Relaxed point defects in ThGe (Fm-3m)

Each is one defect in a periodic cell, named by the atoms that it adds and removes. Nearby atoms may have rearranged, and its site needn't be the most stable one. Unless it was free, the lattice is the bulk crystal's, which may come from another functional.

One Th vacancy (Ge27Th26), relaxed in PBEsol:
53
Lattice="9.0194 0 -9.0194 0 -9.0194 -9.0194 -18.0387 18.0387 18.0387" pbc="T T T"
Th 6.011 -6.011 -12.028
Th 3.001 -6.018 -9.019
Ge 3.006 -3.006 -9.019
Th 6.018 -3.001 -9.019
Th 0 -6.018 -6.018
Ge 0 -3.006 -6.013
Th 0 0 -5.98
Ge 3.006 0 -6.013
Th 6.018 0 -6.018
Ge -3.004 -3.004 -3.004
Th 0 -3.001 -3.001
Th -3.001 0 -3.001
Ge 0 0 -2.97
Th 3.001 0 -3.001
Ge -3.004 3.004 -3.004
Th 0 3.001 -3.001
Ge 3.004 3.004 -3.004
Th -5.98 0 0
Ge -2.97 0 0
Ge -6.013 3.006 0
Th -3.001 3.001 0
Ge 0 2.97 0
Th -6.018 6.018 0
Ge -3.006 6.013 0
Th 0 5.98 0
Ge -9.019 3.006 3.006
Th -6.011 3.009 3.009
Ge -3.004 3.004 3.004
Th -9.019 6.018 3.001
Ge -6.016 6.016 3.004
Th -3.009 6.011 3.009
Ge -9.019 9.019 2.97
Th -6.018 9.019 3.001
Ge -3.006 9.019 3.006
Th -12.028 6.011 6.011
Ge -9.019 6.013 6.013
Th -6.011 6.011 6.011
Ge -12.026 9.019 6.013
Th -9.019 9.019 5.98
Ge -6.013 9.019 6.013
Ge -9.019 12.026 6.013
Th -6.011 12.028 6.011
Ge -15.069 9.019 9.019
Th -12.059 9.019 9.019
Ge -9.019 9.019 9.019
Ge -12.026 12.026 9.019
Th -9.019 12.059 9.019
Ge -9.019 15.069 9.019
Ge -15.035 12.023 12.023
Th -12.028 12.028 12.028
Th -15.03 15.03 12.028
Ge -12.023 15.035 12.023
Ge -15.035 15.035 15.035

One Ge vacancy (Ge26Th27), relaxed in PBEsol:
53
Lattice="9.0194 0 -9.0194 0 -9.0194 -9.0194 -18.0387 18.0387 18.0387" pbc="T T T"
Ge 3.006 -6.013 -11.996
Th 6.011 -6.013 -12.028
Ge 0.013 -6.013 -9.007
Th 3.006 -6.013 -9.044
Ge 3.006 -3.019 -9.007
Th 6.013 -3.006 -9.019
Ge -2.976 -6.013 -6.013
Th -0.025 -6.013 -6.013
Ge 0.013 -3.019 -6.013
Th 3.006 -2.982 -6.013
Th 0.002 0.002 -6.013
Ge 3.006 -0.03 -6.013
Th 6.011 0.002 -6.013
Ge -3.008 -3.008 -3.008
Th 0 -3.006 -3.006
Th -3.006 0 -3.006
Ge 0.002 0.002 -3.008
Th 3.006 0.002 -3.009
Th -6.013 3.006 -2.982
Ge -3.019 3.006 -3.019
Th 0.002 3.006 -3.009
Ge -9.017 0.002 0.002
Th -6.013 0.002 0.002
Ge -3.008 0.002 0.002
Th 0 0 0
Th -9.017 3.006 0.002
Ge -6.013 3.006 -0.03
Th -3.009 3.006 0.002
Ge -9.017 6.011 0.002
Th -6.013 6.011 0.002
Ge -3.008 6.011 0.002
Th 0 6.013 0
Th -12.001 3.006 3.006
Ge -9.05 3.006 3.006
Th -6.013 3.006 3.006
Th -9.017 6.011 3.006
Ge -6.013 6.043 3.006
Th -3.009 6.011 3.006
Ge -9.007 9.032 3.006
Th -6.013 8.994 3.006
Ge -3.019 9.032 3.006
Th -12.026 6.013 6.013
Ge -9.017 6.011 6.011
Th -6.013 6.011 6.011
Ge -12.028 9.021 6.011
Th -9.019 9.019 6.013
Ge -6.013 9.032 6
Ge -9.007 12.026 6
Ge -15.032 9.032 9.032
Th -12.026 9.019 9.019
Ge -12.038 12.026 9.032
Ge -12.038 15.02 12.026
Ge -15.032 15.02 15.02
